Relaxed structures from a DFT study of CHCHCHCHCHCC adsorbed on Cu(111)

They can include metastable forms and reference structures, such as a clean host or a free molecule. Learned potentials proposed many of the starting structures, and made any amorphous part.

A slab (C7Cu64H5), relaxed in rev-vdW-DF2 with the first 32 atoms held:
76
Lattice="10.2041 0 0 -5.102 8.837 0 0 0 22.5" pbc="T T F"
Cu 1.276 0.736 6
Cu 3.826 0.736 6
Cu 6.378 0.736 6
Cu 8.929 0.736 6
Cu 0 2.946 6
Cu 2.551 2.946 6
Cu 5.102 2.946 6
Cu 7.653 2.946 6
Cu -1.276 5.155 6
Cu 1.275 5.155 6
Cu 3.826 5.155 6
Cu 6.378 5.155 6
Cu -2.551 7.364 6
Cu 0 7.364 6
Cu 2.551 7.364 6
Cu 5.102 7.364 6
Cu 0 0 8.083
Cu 2.551 0 8.083
Cu 5.102 0 8.083
Cu 7.653 0 8.083
Cu -1.276 2.209 8.083
Cu 1.275 2.209 8.083
Cu 3.826 2.209 8.083
Cu 6.378 2.209 8.083
Cu -2.551 4.418 8.083
Cu 0 4.418 8.083
Cu 2.551 4.418 8.083
Cu 5.102 4.418 8.083
Cu -3.827 6.628 8.083
Cu -1.276 6.628 8.083
Cu 1.276 6.628 8.083
Cu 3.826 6.628 8.083
Cu 2.528 1.492 10.133
Cu 5.073 1.491 10.132
Cu 7.627 1.484 10.139
Cu 3.799 3.729 10.15
Cu 6.352 3.708 10.146
Cu 2.53 5.911 10.139
Cu -1.302 8.12 10.135
Cu -0.031 1.504 10.163
Cu -1.295 3.692 10.174
Cu 1.235 3.691 10.166
Cu -2.58 5.895 10.162
Cu -0.039 5.905 10.16
Cu 5.105 5.91 10.213
Cu -3.885 8.106 10.174
Cu 1.28 8.087 10.152
Cu 3.795 8.096 10.16
Cu 6.294 0.727 12.149
Cu 1.287 0.78 12.172
Cu 3.791 0.766 12.214
Cu 8.902 0.752 12.151
Cu 7.564 2.88 12.173
Cu 2.537 2.982 12.199
Cu 5.029 2.957 12.177
Cu -1.274 5.241 12.243
Cu 1.239 5.18 12.173
Cu 3.786 5.18 12.224
Cu -2.576 7.427 12.181
Cu -0.049 7.404 12.192
Cu 0.033 2.983 12.307
Cu 2.453 7.351 12.335
Cu 5.086 7.404 12.324
Cu 6.339 5.184 12.355
C 7.566 4.392 13.616
C 3.673 6.981 13.852
C -1.662 3.647 14.002
H 8.025 0.819 14.169
C 9.097 0.601 14.311
H 3.832 6.013 14.36
C 4.329 8.043 14.489
C -0.522 3.05 14.59
C -0.273 1.671 14.712
H 0.704 1.409 15.138
H 0.183 3.736 15.07
H 5.1 7.821 15.245

A slab (C7Cu64H5), relaxed in rev-vdW-DF2 with the first 32 atoms held:
76
Lattice="10.2041 0 0 -5.102 8.837 0 0 0 22.5" pbc="T T F"
Cu 1.276 0.736 6
Cu 3.826 0.736 6
Cu 6.378 0.736 6
Cu 8.929 0.736 6
Cu 0 2.946 6
Cu 2.551 2.946 6
Cu 5.102 2.946 6
Cu 7.653 2.946 6
Cu -1.276 5.155 6
Cu 1.275 5.155 6
Cu 3.826 5.155 6
Cu 6.378 5.155 6
Cu -2.551 7.364 6
Cu 0 7.364 6
Cu 2.551 7.364 6
Cu 5.102 7.364 6
Cu 0 0 8.083
Cu 2.551 0 8.083
Cu 5.102 0 8.083
Cu 7.653 0 8.083
Cu -1.276 2.209 8.083
Cu 1.275 2.209 8.083
Cu 3.826 2.209 8.083
Cu 6.378 2.209 8.083
Cu -2.551 4.418 8.083
Cu 0 4.418 8.083
Cu 2.551 4.418 8.083
Cu 5.102 4.418 8.083
Cu -3.827 6.628 8.083
Cu -1.276 6.628 8.083
Cu 1.276 6.628 8.083
Cu 3.826 6.628 8.083
Cu -0.035 1.494 10.114
Cu 2.533 1.498 10.139
Cu 5.056 1.482 10.145
Cu 7.612 1.499 10.123
Cu -1.31 3.706 10.132
Cu 6.34 3.703 10.131
Cu -0.012 5.899 10.138
Cu 1.279 3.689 10.189
Cu 3.781 3.707 10.205
Cu -2.584 5.931 10.156
Cu 2.537 5.915 10.175
Cu 5.057 5.909 10.172
Cu -3.859 8.108 10.161
Cu -1.321 8.122 10.16
Cu 1.277 8.103 10.171
Cu 3.797 8.099 10.173
Cu 1.131 0.825 12.117
Cu 8.844 0.797 12.145
Cu 3.846 0.767 12.237
Cu 6.343 0.768 12.186
Cu -0.087 3.013 12.184
Cu 5.109 2.969 12.195
Cu 7.612 2.977 12.209
Cu 6.344 5.143 12.174
Cu -1.304 5.175 12.199
Cu 1.229 5.176 12.216
Cu -0.04 7.376 12.171
Cu 5.062 7.398 12.224
Cu 3.786 5.128 12.31
Cu -2.573 7.34 12.278
Cu 2.472 7.402 12.332
Cu 2.517 2.939 12.356
C 2.421 1.476 13.632
C 2.89 5.939 13.862
C 2.201 0.262 13.988
C 4.549 7.815 14.318
H 2.026 5.46 14.36
C 5.792 7.141 14.371
C -3.107 7.757 14.368
C 3.269 7.13 14.476
H 9.666 0.05 14.55
H 5.766 6.069 14.599
H -2.31 7.242 14.915
H 2.61 7.576 15.237

A slab (C7Cu64H5), relaxed in rev-vdW-DF2 with the first 32 atoms held:
76
Lattice="10.2041 0 0 -5.102 8.837 0 0 0 22.5" pbc="T T F"
Cu 1.276 0.736 6
Cu 3.826 0.736 6
Cu 6.378 0.736 6
Cu 8.929 0.736 6
Cu 0 2.946 6
Cu 2.551 2.946 6
Cu 5.102 2.946 6
Cu 7.653 2.946 6
Cu -1.276 5.155 6
Cu 1.275 5.155 6
Cu 3.826 5.155 6
Cu 6.378 5.155 6
Cu -2.551 7.364 6
Cu 0 7.364 6
Cu 2.551 7.364 6
Cu 5.102 7.364 6
Cu 0 0 8.083
Cu 2.551 0 8.083
Cu 5.102 0 8.083
Cu 7.653 0 8.083
Cu -1.276 2.209 8.083
Cu 1.275 2.209 8.083
Cu 3.826 2.209 8.083
Cu 6.378 2.209 8.083
Cu -2.551 4.418 8.083
Cu 0 4.418 8.083
Cu 2.551 4.418 8.083
Cu 5.102 4.418 8.083
Cu -3.827 6.628 8.083
Cu -1.276 6.628 8.083
Cu 1.276 6.628 8.083
Cu 3.826 6.628 8.083
Cu -0.028 1.479 10.123
Cu 5.07 1.5 10.138
Cu 7.625 1.484 10.132
Cu -1.303 3.701 10.134
Cu -2.588 5.905 10.145
Cu -3.843 8.1 10.145
Cu 3.803 8.11 10.131
Cu 2.515 1.502 10.164
Cu 1.27 3.695 10.163
Cu 3.785 3.702 10.168
Cu 6.343 3.72 10.183
Cu -0.026 5.919 10.171
Cu 2.536 5.897 10.155
Cu 5.075 5.881 10.216
Cu -1.304 8.105 10.167
Cu 1.223 8.108 10.156
Cu 1.218 0.756 12.187
Cu 3.797 0.762 12.171
Cu 6.341 0.779 12.193
Cu 8.886 0.759 12.208
Cu -0.025 2.912 12.155
Cu 7.613 2.916 12.187
Cu 5.069 2.968 12.202
Cu -1.292 5.083 12.168
Cu 1.239 5.178 12.168
Cu -2.635 7.442 12.234
Cu 2.528 7.425 12.162
Cu 5.029 7.418 12.2
Cu 2.53 2.899 12.347
Cu 3.803 5.186 12.313
Cu 6.345 5.171 12.35
Cu -0.016 7.451 12.312
C -2.58 5.848 13.62
C 3.4 3.8 13.875
C -1.476 6.35 14.04
H 0.685 4.477 14.232
C 1.417 5.293 14.339
H 4.325 3.468 14.376
C 2.798 4.894 14.506
C -0.383 7.06 14.575
C 0.937 6.572 14.69
H -0.606 8.034 15.023
H 1.671 7.295 15.065
H 3.379 5.466 15.248

A slab (C7Cu64H5), relaxed in rev-vdW-DF2 with the first 32 atoms held:
76
Lattice="10.2041 0 0 -5.102 8.837 0 0 0 22.5" pbc="T T F"
Cu 1.276 0.736 6
Cu 3.826 0.736 6
Cu 6.378 0.736 6
Cu 8.929 0.736 6
Cu 0 2.946 6
Cu 2.551 2.946 6
Cu 5.102 2.946 6
Cu 7.653 2.946 6
Cu -1.276 5.155 6
Cu 1.275 5.155 6
Cu 3.826 5.155 6
Cu 6.378 5.155 6
Cu -2.551 7.364 6
Cu 0 7.364 6
Cu 2.551 7.364 6
Cu 5.102 7.364 6
Cu 0 0 8.083
Cu 2.551 0 8.083
Cu 5.102 0 8.083
Cu 7.653 0 8.083
Cu -1.276 2.209 8.083
Cu 1.275 2.209 8.083
Cu 3.826 2.209 8.083
Cu 6.378 2.209 8.083
Cu -2.551 4.418 8.083
Cu 0 4.418 8.083
Cu 2.551 4.418 8.083
Cu 5.102 4.418 8.083
Cu -3.827 6.628 8.083
Cu -1.276 6.628 8.083
Cu 1.276 6.628 8.083
Cu 3.826 6.628 8.083
Cu 2.521 1.481 10.145
Cu 5.076 1.495 10.139
Cu 3.804 3.698 10.141
Cu -0.029 5.897 10.135
Cu 2.527 5.901 10.136
Cu 5.074 5.905 10.14
Cu -1.308 8.116 10.15
Cu 1.255 8.119 10.14
Cu -0.008 1.465 10.193
Cu 7.649 1.503 10.157
Cu -1.31 3.689 10.155
Cu 1.225 3.683 10.158
Cu 6.387 3.687 10.17
Cu -2.582 5.939 10.184
Cu -3.85 8.115 10.163
Cu 3.799 8.139 10.175
Cu 6.341 0.739 12.136
Cu 3.863 0.801 12.166
Cu -0.05 2.978 12.237
Cu 2.507 2.987 12.173
Cu 5.073 3.009 12.187
Cu -1.311 5.196 12.195
Cu 1.233 5.162 12.208
Cu 3.778 5.164 12.218
Cu 6.327 5.191 12.198
Cu -0.017 7.343 12.168
Cu 2.503 7.349 12.2
Cu 5.029 7.342 12.194
Cu 1.259 0.723 12.287
Cu 8.898 0.701 12.317
Cu 7.616 3.008 12.329
Cu -2.601 7.355 12.354
C 2.634 0.05 13.605
C 8.767 1.999 13.794
H 6.359 0.578 14.09
H -0.524 2.434 14.254
C 3.397 0.647 14.441
C 6.388 1.576 14.577
C 7.631 2.259 14.593
C 4.012 1.402 15.425
C 5.305 1.924 15.407
H 7.719 3.041 15.364
H 5.506 2.709 16.145
H 3.364 1.706 16.255

A slab (C7Cu64H5), relaxed in rev-vdW-DF2 with the first 32 atoms held:
76
Lattice="10.2041 0 0 -5.102 8.837 0 0 0 22.5" pbc="T T F"
Cu 1.276 0.736 6
Cu 3.826 0.736 6
Cu 6.378 0.736 6
Cu 8.929 0.736 6
Cu 0 2.946 6
Cu 2.551 2.946 6
Cu 5.102 2.946 6
Cu 7.653 2.946 6
Cu -1.276 5.155 6
Cu 1.275 5.155 6
Cu 3.826 5.155 6
Cu 6.378 5.155 6
Cu -2.551 7.364 6
Cu 0 7.364 6
Cu 2.551 7.364 6
Cu 5.102 7.364 6
Cu 0 0 8.083
Cu 2.551 0 8.083
Cu 5.102 0 8.083
Cu 7.653 0 8.083
Cu -1.276 2.209 8.083
Cu 1.275 2.209 8.083
Cu 3.826 2.209 8.083
Cu 6.378 2.209 8.083
Cu -2.551 4.418 8.083
Cu 0 4.418 8.083
Cu 2.551 4.418 8.083
Cu 5.102 4.418 8.083
Cu -3.827 6.628 8.083
Cu -1.276 6.628 8.083
Cu 1.276 6.628 8.083
Cu 3.826 6.628 8.083
Cu -1.307 3.695 10.146
Cu 6.349 3.697 10.14
Cu -2.585 5.9 10.139
Cu -0.04 5.901 10.148
Cu 2.53 5.914 10.139
Cu 1.258 8.113 10.132
Cu 3.803 8.114 10.14
Cu -0.012 1.479 10.167
Cu 2.514 1.494 10.165
Cu 5.068 1.483 10.155
Cu 7.623 1.512 10.167
Cu 1.267 3.689 10.162
Cu 3.785 3.691 10.173
Cu 5.104 5.888 10.176
Cu -3.861 8.124 10.158
Cu -1.308 8.127 10.158
Cu 6.342 0.739 12.197
Cu 8.887 0.742 12.19
Cu 3.799 0.766 12.234
Cu -0.036 2.983 12.156
Cu 5.056 2.962 12.18
Cu -1.273 5.234 12.21
Cu 1.26 5.196 12.184
Cu 3.782 5.189 12.2
Cu -2.595 7.371 12.167
Cu -0.018 7.407 12.186
Cu 2.515 7.389 12.216
Cu 5.047 7.377 12.201
Cu 1.236 0.704 12.316
Cu 7.577 2.925 12.268
Cu 2.539 2.977 12.342
Cu 6.311 5.172 12.321
C 7.625 4.45 13.593
C 2.349 1.429 13.786
H -0.144 2.563 14.129
H 3.239 0.901 14.2
C 1.929 2.431 14.688
C 0.654 3.027 14.745
C -1.887 4.514 14.654
H 2.632 2.737 15.478
C 0.252 3.984 15.684
C -0.995 4.615 15.698
H 0.967 4.268 16.463
H -1.24 5.285 16.527
